Relaxed crystal structures

Ca2Al2O5 (P-3m1), relaxed in r2SCAN:
{"group": "P-3m1", "cell": {"a": 3.327, "c": 11.08}, "sites": [["Ca", "2d", "1/3", "2/3", 0.1266], ["Al", "2d", "2/3", "1/3", 0.3946], ["O", "1a", 0, 0, 0], ["O", "2d", "2/3", "1/3", 0.242], ["O", "2d", "1/3", "2/3", 0.4286]]}

Pd2B2O5 (Pmma), relaxed in r2SCAN:
{"group": "Pmma", "cell": {"a": 10.139, "b": 3.046, "c": 8.569}, "sites": [["Pd", "2b", 0, 0.5, 0], ["Pd", "2d", 0, 0.5, 0.5], ["B", "4i", 0.1261, 0, 0.253], ["O", "2e", 0.25, 0, 0.1871], ["O", "4i", 0.1113, 0, 0.4126], ["O", "4i", 0.0169, 0, 0.1575]]}

Zn2Ga2O5 (Imm2), relaxed in r2SCAN:
{"group": "Imm2", "cell": {"a": 3.135, "b": 15.825, "c": 4.678}, "sites": [["Zn", "4d", 0.5, 0.1998, 0.488], ["Ga", "4d", 0, 0.0967, -0.0148], ["O", "2a", 0, 0, 0.792], ["O", "4d", 0.5, 0.1167, 0.1894], ["O", "4d", 0, 0.1946, 0.7422]]}

Be2B2O5 (Imm2), relaxed in r2SCAN:
{"group": "Imm2", "cell": {"a": 2.546, "b": 12.81, "c": 3.895}, "sites": [["Be", "4d", 0.5, 0.1952, 0.501], ["B", "4d", 0, 0.0937, 0.004], ["O", "2a", 0, 0, 0.8281], ["O", "4d", 0.5, 0.1098, 0.2101], ["O", "4d", 0, 0.1912, 0.7565]]}

Li2Ge2O5 (Imm2), relaxed in r2SCAN:
{"group": "Imm2", "cell": {"a": 2.99, "b": 15.255, "c": 4.602}, "sites": [["Li", "4d", 0.5, 0.2026, 0.524], ["Ge", "4d", 0, 0.1027, 0.0106], ["O", "2a", 0, 0, 0.8385], ["O", "4d", 0.5, 0.1077, 0.2289], ["O", "4d", 0, 0.1903, 0.7782]]}

Li2Si2O5 (Imm2), relaxed in r2SCAN:
{"group": "Imm2", "cell": {"a": 2.831, "b": 14.618, "c": 4.627}, "sites": [["Li", "4d", 0.5, 0.2009, 0.51], ["Si", "4d", 0, 0.1023, -0.0027], ["O", "2a", 0, 0, 0.8589], ["O", "4d", 0.5, 0.109, 0.1926], ["O", "4d", 0, 0.1841, 0.7724]]}

Li2Si2O5 (Pbcn), relaxed in r2SCAN:
{"group": "Pbcn", "cell": {"a": 5.659, "b": 4.789, "c": 14.64}, "sites": [["Li", "8d", 0.0982, 0.808, 0.0509], ["Si", "8d", 0.9063, 0.3073, 0.1481], ["O", "4c", 0, 0.2431, 0.25], ["O", "8d", 0.8506, 0.644, 0.1386], ["O", "8d", 0.0763, 0.2111, 0.0681]]}

Li2Si2O5 (Aem2), relaxed in r2SCAN:
{"group": "Aem2", "cell": {"a": 5.949, "b": 14.512, "c": 4.802}, "sites": [["Li", "8d", 0.3528, 0.0581, 0.99], ["Si", "8d", 0.1509, 0.1436, 0.4882], ["O", "4c", 0.2265, 0.25, 0.4409], ["O", "8d", 0.0903, 0.1286, 0.8208], ["O", "8d", 0.3353, 0.0724, 0.3907]]}
